Relaxed point defects in Si (Fd-3m)

Each is one defect in a periodic cell, named by the atoms that it adds and removes. Nearby atoms may have rearranged, and its site needn't be the most stable one. Unless it was free, the lattice is the bulk crystal's, which may come from another functional.

B in place of one Si atom (BSi127, charge -1), relaxed in r2SCAN:
128
Lattice="10.8886 -10.8886 0 10.8886 0 10.8886 0 -10.8886 10.8886" pbc="T T T"
Si 10.358 -8.996 1.888
Si 1.892 -0.531 1.888
Si 7.507 -6.146 2.036
Si 4.742 -3.382 2.036
Si 11.59 -12.881 3.355
Si 8.896 -10.186 3.355
Si 6.129 -7.485 3.404
Si 3.403 -4.76 3.404
Si 10.207 -11.57 4.74
Si 7.506 -8.851 4.743
Si 12.932 -8.845 4.741
Si 10.212 -6.145 4.743
Si 2.037 -3.382 4.743
Si 4.743 -0.676 4.743
Si 4.763 -6.126 4.766
Si 7.486 -3.403 4.766
Si 11.572 -15.653 6.125
Si 8.851 -12.925 6.117
Si 14.291 -12.931 6.122
Si 6.124 -10.205 6.125
Si 11.569 -10.208 6.108
Si 3.401 -7.487 6.134
Si 8.846 -7.486 6.123
Si 6.124 -4.764 6.13
Si 10.205 -14.291 7.482
Si 7.485 -11.572 7.482
Si 12.927 -11.566 7.478
Si 4.741 -8.856 7.507
Si 10.211 -8.85 7.478
Si 15.653 -8.844 7.482
Si 2.032 -6.147 7.507
Si 7.485 -6.126 7.489
Si 12.933 -6.124 7.482
Si 4.763 -3.403 7.489
Si 10.216 -3.381 7.507
Si 7.508 -0.672 7.507
Si 8.849 -15.657 8.849
Si 14.289 -15.659 8.85
Si 6.12 -12.928 8.849
Si 11.57 -12.931 8.846
Si 17.02 -12.929 8.849
Si 8.845 -10.207 8.846
Si 14.293 -10.209 8.845
Si 6.117 -7.488 8.849
Si 11.568 -7.485 8.845
Si 8.848 -4.758 8.849
Si 11.582 -18.425 8.899
Si 3.352 -10.194 8.899
Si 10.204 -17.03 10.204
Si 7.485 -14.292 10.204
Si 12.927 -14.297 10.209
Si 4.746 -11.573 10.204
Si 10.207 -11.57 10.205
Si 15.659 -11.565 10.209
Si 7.479 -8.851 10.21
Si 12.932 -8.846 10.205
Si 18.392 -8.843 10.203
Si 4.742 -6.147 10.216
Si 10.212 -6.119 10.209
Si 15.654 -6.123 10.204
Si 7.508 -3.381 10.215
Si 12.934 -3.386 10.204
Si 1.886 -9.002 10.358
Si 10.363 -0.526 10.357
Si 19.787 -12.879 11.549
B 11.568 -21.098 11.579
Si 8.896 -18.423 11.586
Si 14.239 -18.426 11.55
Si 6.125 -15.652 11.574
Si 11.569 -15.669 11.57
Si 17.013 -15.652 11.566
Si 3.353 -12.882 11.586
Si 8.845 -12.931 11.571
Si 14.292 -12.931 11.567
Si 6.107 -10.208 11.57
Si 11.569 -10.208 11.569
Si 17.031 -10.208 11.57
Si 8.846 -7.485 11.567
Si 14.293 -7.485 11.571
Si 11.569 -4.747 11.57
Si 12.931 -17.034 12.931
Si 10.21 -14.297 12.926
Si 15.653 -14.291 12.93
Si 7.479 -11.567 12.926
Si 12.931 -11.569 12.929
Si 18.397 -11.569 12.93
Si 4.742 -8.846 12.931
Si 10.207 -8.846 12.929
Si 15.659 -8.849 12.925
Si 7.486 -6.124 12.93
Si 12.928 -6.118 12.925
Si 10.208 -3.381 12.93
Si 14.242 -21.118 14.243
Si 11.548 -18.423 14.243
Si 17.008 -18.38 14.285
Si 8.846 -15.656 14.293
Si 14.286 -15.657 14.285
Si 19.742 -15.647 14.284
Si 6.12 -12.931 14.293
Si 11.566 -12.931 14.292
Si 17.019 -12.924 14.285
Si 8.846 -10.211 14.292
Si 14.292 -10.205 14.292
Si 11.572 -7.485 14.292
Si 15.651 -17.014 15.645
Si 12.931 -14.292 15.65
Si 18.377 -14.289 15.645
Si 15.654 -11.57 15.65
Si 7.485 -8.846 15.65
Si 10.207 -6.124 15.65
Si 10.21 -11.566 15.657
Si 12.928 -8.849 15.658
Si 17.014 -21.1 17.014
Si 14.287 -18.378 17.006
Si 19.74 -18.379 17.015
Si 11.566 -15.652 17.014
Si 17.014 -15.652 17.007
Si 8.848 -12.929 17.022
Si 14.287 -12.926 17.015
Si 11.569 -10.208 17.03
Si 18.375 -17.013 18.369
Si 15.653 -14.291 18.369
Si 12.933 -11.572 18.39
Si 10.205 -8.844 18.39
Si 17.019 -18.376 19.737
Si 14.289 -15.647 19.737
Si 19.786 -21.111 19.787
Si 11.555 -12.88 19.787

Ga in place of one Si atom (GaSi127, charge -1), relaxed in r2SCAN:
128
Lattice="10.8886 -10.8886 0 10.8886 0 10.8886 0 -10.8886 10.8886" pbc="T T T"
Si 10.198 -8.835 2.048
Si 7.481 -6.12 2.037
Si 4.769 -3.408 2.037
Si 2.054 -0.691 2.047
Si 11.59 -12.932 3.404
Si 8.847 -10.188 3.405
Si 6.125 -7.485 3.405
Si 3.404 -4.764 3.405
Si 10.211 -11.568 4.748
Si 12.929 -8.848 4.749
Si 7.483 -8.851 4.766
Si 4.763 -6.126 4.765
Si 10.213 -6.12 4.767
Si 2.038 -3.407 4.767
Si 7.487 -3.401 4.764
Si 4.768 -0.676 4.767
Si 11.575 -15.652 6.125
Si 8.852 -12.925 6.12
Si 14.292 -12.931 6.125
Si 6.125 -10.202 6.125
Si 11.569 -10.208 6.116
Si 3.402 -7.487 6.129
Si 8.847 -7.485 6.125
Si 6.125 -4.764 6.129
Si 10.208 -14.293 7.481
Si 7.484 -11.57 7.481
Si 12.929 -11.567 7.482
Si 4.767 -8.853 7.482
Si 10.211 -8.849 7.482
Si 15.655 -8.846 7.481
Si 2.036 -6.122 7.482
Si 7.488 -6.127 7.489
Si 12.932 -6.123 7.481
Si 4.763 -3.401 7.489
Si 10.214 -3.406 7.482
Si 7.484 -0.674 7.482
Si 11.586 -18.372 8.846
Si 8.851 -15.655 8.849
Si 14.291 -15.655 8.849
Si 6.122 -12.927 8.849
Si 11.57 -12.932 8.845
Si 17.016 -12.929 8.849
Si 3.405 -10.191 8.846
Si 8.846 -10.208 8.845
Si 14.293 -10.208 8.845
Si 6.122 -7.487 8.849
Si 11.569 -7.484 8.845
Si 8.848 -4.762 8.849
Si 10.208 -17.024 10.207
Si 7.484 -14.293 10.205
Si 12.928 -14.293 10.209
Si 4.753 -11.57 10.207
Si 10.208 -11.57 10.206
Si 15.655 -11.565 10.209
Si 2.05 -8.839 10.196
Si 7.484 -8.85 10.209
Si 12.931 -8.846 10.206
Si 18.387 -8.846 10.207
Si 4.766 -6.123 10.214
Si 10.212 -6.122 10.209
Si 15.655 -6.122 10.204
Si 7.484 -3.405 10.213
Si 12.931 -3.391 10.206
Si 10.201 -0.688 10.195
Ga 11.569 -21.097 11.572
Si 8.843 -18.369 11.588
Si 14.29 -18.375 11.552
Si 6.125 -15.653 11.573
Si 11.568 -15.661 11.569
Si 17.014 -15.653 11.562
Si 3.408 -12.935 11.588
Si 8.845 -12.932 11.57
Si 14.293 -12.931 11.569
Si 19.737 -12.929 11.55
Si 6.116 -10.21 11.569
Si 11.569 -10.208 11.57
Si 17.023 -10.207 11.569
Si 8.846 -7.485 11.569
Si 14.294 -7.484 11.57
Si 11.571 -4.755 11.569
Si 12.928 -17.026 12.927
Si 10.21 -14.294 12.927
Si 15.656 -14.293 12.928
Si 7.483 -11.567 12.927
Si 12.932 -11.569 12.93
Si 18.389 -11.566 12.927
Si 4.751 -8.85 12.927
Si 10.208 -8.846 12.93
Si 15.656 -8.848 12.926
Si 7.484 -6.122 12.928
Si 12.929 -6.122 12.926
Si 10.212 -3.389 12.926
Si 14.293 -21.116 14.293
Si 11.55 -18.373 14.294
Si 17.009 -18.379 14.285
Si 8.847 -15.652 14.293
Si 14.288 -15.656 14.286
Si 19.741 -15.647 14.285
Si 6.125 -12.931 14.293
Si 11.568 -12.932 14.293
Si 17.019 -12.925 14.285
Si 8.845 -10.209 14.293
Si 14.294 -10.207 14.293
Si 11.571 -7.484 14.293
Si 15.652 -17.014 15.648
Si 18.377 -14.289 15.648
Si 12.932 -14.294 15.652
Si 10.211 -11.566 15.654
Si 15.657 -11.569 15.652
Si 7.483 -8.846 15.652
Si 12.928 -8.849 15.654
Si 10.208 -6.121 15.652
Si 17.014 -21.102 17.014
Si 14.288 -18.378 17.009
Si 19.739 -18.377 17.015
Si 11.564 -15.652 17.014
Si 17.014 -15.652 17.01
Si 8.848 -12.929 17.016
Si 14.289 -12.927 17.015
Si 11.57 -10.208 17.023
Si 18.375 -17.013 18.372
Si 15.653 -14.29 18.372
Si 12.931 -11.569 18.384
Si 10.208 -8.846 18.384
Si 19.734 -21.113 19.734
Si 17.018 -18.377 19.738
Si 14.289 -15.649 19.738
Si 11.552 -12.933 19.733

Ga in place of one Si atom (GaSi127, charge +1), relaxed in r2SCAN:
128
Lattice="10.8886 -10.8886 0 10.8886 0 10.8886 0 -10.8886 10.8886" pbc="T T T"
Si 7.493 -6.132 2.045
Si 4.757 -3.396 2.045
Si 10.201 -8.838 2.085
Si 2.051 -0.688 2.085
Si 11.574 -12.933 3.406
Si 8.844 -10.203 3.406
Si 6.125 -7.487 3.396
Si 3.402 -4.764 3.396
Si 10.209 -11.569 4.772
Si 7.482 -8.846 4.773
Si 12.932 -8.846 4.773
Si 4.758 -6.131 4.769
Si 10.208 -6.119 4.773
Si 2.043 -3.408 4.773
Si 7.491 -3.398 4.769
Si 4.769 -0.68 4.773
Si 11.573 -15.649 6.121
Si 8.848 -12.929 6.126
Si 14.296 -12.934 6.121
Si 6.129 -10.204 6.121
Si 11.57 -10.208 6.125
Si 3.398 -7.491 6.122
Si 8.843 -7.481 6.122
Si 6.124 -4.765 6.112
Si 10.209 -14.294 7.492
Si 7.484 -11.568 7.492
Si 12.934 -11.572 7.49
Si 4.767 -8.851 7.485
Si 10.206 -8.843 7.49
Si 15.656 -8.847 7.492
Si 2.038 -6.122 7.485
Si 7.482 -6.121 7.494
Si 12.931 -6.121 7.492
Si 4.768 -3.407 7.494
Si 10.211 -3.406 7.485
Si 7.483 -0.678 7.485
Si 11.585 -18.372 8.836
Si 8.85 -15.655 8.848
Si 14.291 -15.655 8.844
Si 6.123 -12.928 8.848
Si 11.57 -12.931 8.845
Si 17.015 -12.93 8.844
Si 3.405 -10.192 8.836
Si 8.847 -10.207 8.844
Si 14.292 -10.208 8.844
Si 6.122 -7.486 8.844
Si 11.569 -7.485 8.844
Si 8.847 -4.762 8.844
Si 10.219 -17.019 10.212
Si 7.485 -14.292 10.215
Si 12.932 -14.291 10.212
Si 4.759 -11.558 10.212
Si 10.207 -11.571 10.212
Si 15.652 -11.57 10.212
Si 18.382 -8.858 10.213
Si 2.058 -8.832 10.204
Si 7.487 -8.845 10.212
Si 12.932 -8.845 10.211
Si 4.768 -6.121 10.217
Si 10.207 -6.125 10.212
Si 15.655 -6.123 10.215
Si 7.482 -3.407 10.216
Si 12.92 -3.395 10.213
Si 10.193 -0.695 10.205
Ga 11.57 -21.096 11.544
Si 8.861 -18.388 11.563
Si 14.296 -18.37 11.553
Si 6.125 -15.652 11.567
Si 11.575 -15.655 11.568
Si 17.014 -15.652 11.559
Si 3.39 -12.915 11.563
Si 8.846 -12.931 11.569
Si 14.294 -12.933 11.569
Si 19.731 -12.935 11.552
Si 6.122 -10.202 11.568
Si 11.569 -10.208 11.565
Si 17.016 -10.215 11.567
Si 8.844 -7.483 11.569
Si 14.292 -7.485 11.568
Si 11.563 -4.761 11.567
Si 12.935 -17.018 12.934
Si 10.211 -14.293 12.931
Si 15.657 -14.294 12.935
Si 7.484 -11.567 12.931
Si 12.931 -11.569 12.933
Si 18.381 -11.572 12.933
Si 4.76 -8.843 12.934
Si 10.208 -8.847 12.932
Si 15.655 -8.849 12.93
Si 7.484 -6.121 12.935
Si 12.928 -6.122 12.93
Si 10.205 -3.396 12.933
Si 14.296 -21.1 14.294
Si 11.566 -18.37 14.294
Si 17.013 -18.375 14.289
Si 8.847 -15.653 14.284
Si 14.291 -15.653 14.289
Si 19.737 -15.65 14.289
Si 6.124 -12.93 14.284
Si 11.57 -12.933 14.287
Si 17.015 -12.929 14.289
Si 8.845 -10.207 14.287
Si 14.294 -10.209 14.287
Si 11.568 -7.483 14.287
Si 15.652 -17.014 15.658
Si 12.929 -14.292 15.659
Si 18.377 -14.289 15.658
Si 10.211 -11.566 15.651
Si 15.655 -11.567 15.659
Si 7.485 -8.848 15.659
Si 12.928 -8.85 15.651
Si 10.21 -6.123 15.659
Si 17.01 -21.1 17.01
Si 14.292 -18.374 17.015
Si 19.736 -18.374 17.011
Si 11.566 -15.656 17.01
Si 17.014 -15.652 17.009
Si 8.851 -12.926 17.009
Si 14.292 -12.93 17.012
Si 11.569 -10.208 17.01
Si 18.375 -17.012 18.382
Si 15.654 -14.292 18.382
Si 12.929 -11.567 18.384
Si 10.21 -8.849 18.384
Si 19.733 -21.114 19.723
Si 17.017 -18.377 19.737
Si 14.289 -15.648 19.737
Si 11.553 -12.932 19.724

Ga in place of one Si atom (GaSi127, atomic moments summing to 0.5 μB), relaxed in r2SCAN:
128
Lattice="10.8886 -10.8886 0 10.8886 0 10.8886 0 -10.8886 10.8886" pbc="T T T"
Si 7.486 -6.126 2.043
Si 4.763 -3.403 2.043
Si 10.197 -8.836 2.069
Si 2.052 -0.691 2.069
Si 11.581 -12.934 3.406
Si 8.843 -10.196 3.407
Si 6.122 -7.487 3.4
Si 3.401 -4.766 3.4
Si 10.209 -11.569 4.761
Si 7.48 -8.848 4.771
Si 12.93 -8.847 4.762
Si 4.76 -6.129 4.767
Si 10.208 -6.119 4.771
Si 2.041 -3.408 4.771
Si 7.488 -3.4 4.767
Si 4.769 -0.68 4.771
Si 11.573 -15.652 6.123
Si 8.849 -12.928 6.124
Si 14.293 -12.932 6.125
Si 6.126 -10.203 6.124
Si 11.568 -10.208 6.12
Si 3.398 -7.49 6.124
Si 8.845 -7.484 6.125
Si 6.124 -4.765 6.121
Si 10.208 -14.294 7.486
Si 7.483 -11.57 7.486
Si 12.929 -11.569 7.487
Si 4.767 -8.851 7.483
Si 10.209 -8.847 7.487
Si 15.655 -8.847 7.486
Si 2.038 -6.122 7.484
Si 7.484 -6.124 7.491
Si 12.931 -6.122 7.487
Si 4.765 -3.405 7.492
Si 10.21 -3.407 7.483
Si 7.482 -0.678 7.483
Si 11.586 -18.373 8.84
Si 8.849 -15.655 8.849
Si 14.289 -15.654 8.847
Si 6.122 -12.928 8.849
Si 11.569 -12.931 8.845
Si 17.014 -12.93 8.847
Si 3.404 -10.191 8.84
Si 8.846 -10.208 8.845
Si 14.292 -10.208 8.845
Si 6.123 -7.488 8.847
Si 11.569 -7.485 8.845
Si 8.847 -4.764 8.847
Si 10.213 -17.022 10.208
Si 7.485 -14.293 10.21
Si 12.928 -14.292 10.211
Si 4.754 -11.564 10.208
Si 10.207 -11.57 10.209
Si 15.652 -11.568 10.211
Si 18.384 -8.852 10.209
Si 2.054 -8.835 10.201
Si 7.485 -8.849 10.211
Si 12.931 -8.847 10.209
Si 4.767 -6.122 10.214
Si 10.21 -6.125 10.211
Si 15.654 -6.124 10.21
Si 7.482 -3.407 10.213
Si 12.925 -3.393 10.209
Si 10.195 -0.693 10.201
Ga 11.569 -21.097 11.558
Si 8.851 -18.379 11.575
Si 14.294 -18.371 11.553
Si 6.124 -15.653 11.57
Si 11.571 -15.659 11.568
Si 17.013 -15.653 11.561
Si 3.398 -12.926 11.575
Si 8.846 -12.932 11.57
Si 14.292 -12.932 11.569
Si 19.731 -12.934 11.552
Si 6.118 -10.206 11.568
Si 11.568 -10.209 11.568
Si 17.02 -10.212 11.568
Si 8.845 -7.485 11.569
Si 14.292 -7.486 11.569
Si 11.566 -4.757 11.568
Si 12.931 -17.022 12.931
Si 10.211 -14.293 12.928
Si 15.655 -14.294 12.932
Si 7.484 -11.566 12.928
Si 12.93 -11.57 12.931
Si 18.384 -11.57 12.931
Si 15.654 -8.851 12.927
Si 4.755 -8.847 12.931
Si 10.207 -8.847 12.931
Si 7.483 -6.122 12.932
Si 12.927 -6.123 12.927
Si 10.207 -3.393 12.93
Si 14.295 -21.109 14.296
Si 11.557 -18.371 14.296
Si 17.01 -18.377 14.288
Si 8.847 -15.651 14.288
Si 14.289 -15.655 14.288
Si 19.738 -15.649 14.288
Si 6.126 -12.93 14.288
Si 11.569 -12.932 14.29
Si 17.016 -12.928 14.288
Si 8.845 -10.208 14.29
Si 14.293 -10.209 14.29
Si 11.568 -7.484 14.29
Si 15.651 -17.015 15.653
Si 12.929 -14.294 15.655
Si 18.376 -14.289 15.653
Si 10.212 -11.565 15.653
Si 15.655 -11.569 15.655
Si 12.926 -8.851 15.652
Si 7.483 -8.848 15.655
Si 10.208 -6.123 15.655
Si 17.012 -21.102 17.012
Si 14.289 -18.377 17.012
Si 19.735 -18.375 17.013
Si 11.564 -15.654 17.012
Si 17.013 -15.652 17.009
Si 8.85 -12.927 17.011
Si 14.29 -12.93 17.013
Si 11.569 -10.208 17.019
Si 18.374 -17.012 18.377
Si 15.653 -14.292 18.377
Si 12.93 -11.57 18.384
Si 10.207 -8.847 18.384
Si 19.733 -21.115 19.728
Si 17.016 -18.377 19.737
Si 14.288 -15.649 19.738
Si 11.551 -12.933 19.728

Mn in place of one Si atom (MnSi53, charge +3, atomic moments summing to 3.7 μB), loosely relaxed in r2SCAN:
54
Lattice="8.1664 -8.1664 0 8.1664 0 8.1664 0 -8.1664 8.1664" pbc="T T T"
Si 4.756 -3.394 2.101
Si 2.226 -0.858 2.107
Si 7.258 -5.898 2.16
Si 8.831 -10.245 3.393
Si 6.083 -7.508 3.402
Si 3.382 -4.781 3.4
Si 7.504 -8.833 4.738
Si 10.203 -6.144 4.737
Si 4.729 -6.108 4.803
Si 2.056 -3.426 4.8
Si 7.466 -3.375 4.798
Si 4.793 -0.695 4.8
Si 8.816 -12.957 6.137
Si 6.137 -10.203 6.06
Si 11.573 -10.208 6.123
Si 3.377 -7.527 6.136
Si 8.849 -7.485 6.1
Si 6.125 -4.767 6.122
Si 7.49 -11.53 7.458
Si 4.804 -8.851 7.456
Si 10.207 -8.841 7.473
Si 1.987 -6.187 7.523
Si 7.495 -6.129 7.474
Si 12.896 -6.124 7.458
Si 4.767 -3.404 7.48
Si 10.215 -3.441 7.455
Si 7.543 -0.632 7.514
Si 6.058 -12.858 8.752
Si 11.559 -12.948 8.819
Si 3.465 -10.269 8.751
Si 8.846 -10.194 8.819
Si 14.306 -10.195 8.822
Si 6.141 -7.493 8.817
Si 11.557 -7.477 8.822
Si 8.853 -4.772 8.82
Mn 8.819 -15.634 9.199
Si 10.216 -11.557 10.178
Si 7.495 -8.84 10.204
Si 12.921 -8.846 10.181
Si 4.777 -6.125 10.183
Si 10.202 -6.129 10.204
Si 7.487 -3.411 10.183
Si 14.297 -12.932 11.529
Si 11.575 -10.209 11.53
Si 11.612 -15.638 11.559
Si 8.881 -12.893 11.561
Si 6.145 -10.186 11.565
Si 8.849 -7.485 11.551
Si 12.934 -11.571 12.903
Si 10.217 -8.853 12.908
Si 7.482 -6.119 12.914
Si 11.566 -12.938 14.229
Si 14.317 -15.617 14.301
Si 8.889 -10.186 14.296

Mn in place of one Si atom (MnSi53, charge +1, atomic moments summing to 2.5 μB), loosely relaxed in r2SCAN:
54
Lattice="8.1664 -8.1664 0 8.1664 0 8.1664 0 -8.1664 8.1664" pbc="T T T"
Si 7.419 -6.05 2.093
Si 4.764 -3.403 2.069
Si 2.117 -0.747 2.093
Si 8.826 -10.231 3.416
Si 6.101 -7.502 3.417
Si 3.391 -4.774 3.404
Si 7.491 -8.84 4.76
Si 4.748 -6.113 4.778
Si 10.208 -6.128 4.762
Si 2.054 -3.416 4.779
Si 7.474 -3.39 4.776
Si 4.777 -0.692 4.776
Si 8.815 -12.938 6.122
Si 6.126 -10.205 6.106
Si 11.568 -10.206 6.13
Si 3.393 -7.513 6.123
Si 8.848 -7.484 6.123
Si 6.126 -4.766 6.13
Si 7.486 -11.55 7.472
Si 4.78 -8.845 7.471
Si 10.207 -8.843 7.477
Si 2.024 -6.139 7.475
Si 7.489 -6.125 7.478
Si 12.916 -6.122 7.473
Si 4.762 -3.405 7.474
Si 10.212 -3.418 7.473
Si 7.49 -0.677 7.454
Si 6.106 -12.906 8.807
Si 11.564 -12.935 8.841
Si 3.426 -10.228 8.807
Si 8.847 -10.202 8.841
Si 14.292 -10.206 8.839
Si 6.131 -7.486 8.841
Si 11.566 -7.484 8.84
Si 8.849 -4.766 8.84
Mn 8.832 -15.668 8.965
Si 10.212 -11.56 10.188
Si 7.491 -8.842 10.197
Si 12.929 -8.842 10.189
Si 4.772 -6.123 10.188
Si 10.206 -6.126 10.195
Si 7.488 -3.404 10.188
Si 11.597 -15.629 11.582
Si 8.875 -12.904 11.581
Si 14.286 -12.92 11.55
Si 6.137 -10.196 11.568
Si 11.58 -10.211 11.55
Si 8.849 -7.484 11.56
Si 12.933 -11.566 12.913
Si 10.217 -8.849 12.899
Si 7.482 -6.117 12.899
Si 14.297 -15.618 14.282
Si 11.573 -12.928 14.273
Si 8.885 -10.203 14.282

Mn in place of one Si atom (MnSi53, charge -1, atomic moments summing to 3.5 μB), relaxed in r2SCAN:
54
Lattice="8.1664 -8.1664 0 8.1664 0 8.1664 0 -8.1664 8.1664" pbc="T T T"
Si 4.763 -3.403 2.031
Si 7.491 -6.127 2.118
Si 2.045 -0.669 2.12
Si 8.847 -10.214 3.422
Si 6.114 -7.485 3.423
Si 3.401 -4.765 3.401
Si 7.482 -8.85 4.771
Si 4.755 -6.128 4.764
Si 10.219 -6.115 4.772
Si 2.037 -3.411 4.764
Si 7.489 -3.396 4.761
Si 4.771 -0.678 4.761
Si 8.867 -12.938 6.116
Si 6.12 -10.212 6.135
Si 11.574 -10.214 6.122
Si 3.396 -7.465 6.115
Si 8.85 -7.483 6.128
Si 6.119 -4.759 6.122
Si 7.477 -0.683 7.449
Si 7.497 -11.581 7.473
Si 4.752 -8.835 7.473
Si 10.213 -8.848 7.48
Si 2.036 -6.135 7.469
Si 7.484 -6.119 7.48
Si 12.946 -6.132 7.472
Si 4.761 -3.405 7.494
Si 10.2 -3.385 7.474
Si 6.152 -12.956 8.844
Si 11.559 -12.942 8.802
Si 3.378 -10.179 8.845
Si 8.85 -10.215 8.845
Si 14.298 -10.199 8.801
Si 6.118 -7.483 8.845
Si 11.579 -7.486 8.844
Si 8.846 -4.752 8.844
Mn 8.831 -15.67 8.875
Si 10.217 -11.584 10.191
Si 7.488 -8.845 10.195
Si 12.951 -8.849 10.19
Si 4.75 -6.116 10.191
Si 10.209 -6.123 10.193
Si 7.483 -3.379 10.19
Si 11.585 -15.645 11.59
Si 8.855 -12.919 11.587
Si 14.294 -12.924 11.55
Si 6.127 -10.207 11.564
Si 11.574 -10.206 11.551
Si 8.848 -7.484 11.564
Si 12.933 -11.566 12.916
Si 10.214 -8.848 12.918
Si 7.484 -6.118 12.918
Si 14.294 -15.669 14.272
Si 11.579 -12.919 14.302
Si 8.83 -10.203 14.274

Mn in place of one Si atom (MnSi53, charge -3, atomic moments summing to 2.6 μB), loosely relaxed in r2SCAN:
54
Lattice="8.1664 -8.1664 0 8.1664 0 8.1664 0 -8.1664 8.1664" pbc="T T T"
Si 4.763 -3.405 1.98
Si 7.601 -6.264 2.054
Si 1.932 -0.548 2.065
Si 8.866 -10.172 3.417
Si 6.15 -7.473 3.425
Si 3.416 -4.748 3.398
Si 4.765 -6.131 4.743
Si 2.032 -3.396 4.74
Si 7.5 -3.411 4.738
Si 4.761 -0.673 4.738
Si 7.479 -8.858 4.789
Si 10.217 -6.109 4.795
Si 8.888 -12.933 6.109
Si 11.582 -10.22 6.118
Si 3.4 -7.454 6.104
Si 8.846 -7.487 6.144
Si 6.113 -4.751 6.117
Si 6.12 -10.215 6.162
Si 7.5 -11.603 7.479
Si 10.217 -8.858 7.485
Si 4.733 -8.836 7.477
Si 2.066 -6.112 7.459
Si 7.479 -6.112 7.485
Si 12.959 -6.136 7.477
Si 4.767 -3.401 7.51
Si 10.193 -3.366 7.477
Si 7.471 -0.672 7.466
Mn 8.859 -15.649 8.75
Si 11.561 -12.94 8.812
Si 14.304 -10.19 8.808
Si 6.193 -13.003 8.877
Si 8.847 -10.223 8.856
Si 3.333 -10.139 8.878
Si 6.11 -7.484 8.853
Si 11.585 -7.49 8.857
Si 8.845 -4.745 8.858
Si 10.204 -11.603 10.205
Si 7.481 -8.851 10.207
Si 12.965 -8.846 10.206
Si 4.736 -6.124 10.205
Si 10.213 -6.118 10.206
Si 7.49 -3.362 10.204
Si 11.544 -15.655 11.594
Si 8.832 -12.97 11.58
Si 14.29 -12.921 11.555
Si 6.111 -10.227 11.562
Si 11.571 -10.212 11.555
Si 8.848 -7.487 11.577
Si 12.932 -11.565 12.934
Si 10.214 -8.858 12.925
Si 7.481 -6.114 12.922
Si 14.289 -15.683 14.268
Si 11.576 -12.917 14.328
Si 8.802 -10.202 14.277

Mn in place of one Si atom (MnSi53, charge -2, atomic moments summing to 4 μB), loosely relaxed in r2SCAN:
54
Lattice="8.1664 -8.1664 0 8.1664 0 8.1664 0 -8.1664 8.1664" pbc="T T T"
Si 4.774 -3.414 2.034
Si 7.467 -6.094 2.056
Si 2.105 -0.732 2.073
Si 8.883 -10.214 3.408
Si 6.122 -7.448 3.403
Si 3.403 -4.764 3.418
Si 7.493 -8.838 4.728
Si 10.208 -6.124 4.731
Si 4.747 -6.143 4.776
Si 2.021 -3.421 4.78
Si 7.5 -3.39 4.772
Si 4.777 -0.664 4.774
Si 8.866 -12.948 6.14
Si 6.133 -10.197 6.108
Si 11.572 -10.214 6.124
Si 3.385 -7.463 6.14
Si 8.847 -7.48 6.112
Si 6.11 -4.752 6.124
Si 7.479 -11.577 7.469
Si 4.754 -8.852 7.471
Si 10.207 -8.842 7.477
Si 1.998 -6.166 7.5
Si 7.483 -6.118 7.474
Si 12.943 -6.115 7.468
Si 4.755 -3.402 7.505
Si 10.218 -3.387 7.47
Si 7.509 -0.652 7.47
Si 11.544 -12.953 8.802
Si 8.842 -10.213 8.841
Si 14.309 -10.184 8.797
Si 6.118 -7.488 8.84
Si 11.576 -7.475 8.84
Si 8.85 -4.75 8.838
Si 6.125 -12.928 8.865
Si 3.426 -10.227 8.868
Mn 8.849 -15.698 8.957
Si 10.206 -11.586 10.192
Si 7.484 -8.846 10.202
Si 12.955 -8.834 10.188
Si 4.744 -6.126 10.192
Si 10.208 -6.116 10.2
Si 7.493 -3.371 10.188
Si 14.293 -12.922 11.54
Si 11.568 -10.196 11.541
Si 11.582 -15.68 11.575
Si 8.819 -12.92 11.572
Si 6.125 -10.208 11.58
Si 8.844 -7.48 11.571
Si 12.93 -11.559 12.904
Si 10.212 -8.847 12.926
Si 7.476 -6.111 12.924
Si 14.301 -15.67 14.294
Si 11.567 -12.929 14.274
Si 8.826 -10.196 14.295

Mn in place of one Si atom (MnSi53, atomic moments summing to 3 μB), relaxed in r2SCAN:
54
Lattice="8.1664 -8.1664 0 8.1664 0 8.1664 0 -8.1664 8.1664" pbc="T T T"
Si 4.764 -3.401 2.049
Si 7.438 -6.094 2.057
Si 2.074 -0.724 2.056
Si 8.837 -10.22 3.395
Si 6.109 -7.493 3.397
Si 3.398 -4.766 3.403
Si 7.488 -8.843 4.745
Si 10.206 -6.128 4.745
Si 4.761 -6.124 4.76
Si 2.041 -3.405 4.761
Si 7.487 -3.397 4.764
Si 4.768 -0.68 4.763
Si 8.866 -12.93 6.136
Si 6.129 -10.203 6.111
Si 11.569 -10.208 6.119
Si 3.405 -7.465 6.134
Si 8.846 -7.486 6.114
Si 6.125 -4.764 6.119
Si 7.497 -11.557 7.469
Si 4.776 -8.835 7.468
Si 10.207 -8.845 7.472
Si 2.098 -6.074 7.507
Si 7.487 -6.124 7.472
Si 12.917 -6.131 7.471
Si 4.765 -3.401 7.471
Si 10.203 -3.416 7.471
Si 7.434 -0.729 7.527
Mn 8.852 -15.643 8.848
Si 6.115 -12.918 8.806
Si 11.601 -12.898 8.838
Si 3.415 -10.217 8.806
Si 8.849 -10.201 8.845
Si 14.257 -10.241 8.849
Si 6.133 -7.485 8.846
Si 11.561 -7.487 8.846
Si 8.845 -4.77 8.846
Si 10.219 -11.557 10.194
Si 12.917 -8.853 10.199
Si 7.493 -8.841 10.206
Si 4.776 -6.115 10.194
Si 10.203 -6.128 10.206
Si 7.478 -3.415 10.199
Si 11.58 -15.641 11.555
Si 8.86 -12.922 11.554
Si 14.297 -12.938 11.58
Si 6.131 -10.202 11.569
Si 11.562 -10.202 11.58
Si 8.848 -7.485 11.583
Si 12.931 -11.569 12.922
Si 10.21 -8.838 12.946
Si 7.494 -6.124 12.947
Si 14.297 -15.658 14.306
Si 11.565 -12.936 14.276
Si 8.844 -10.2 14.308
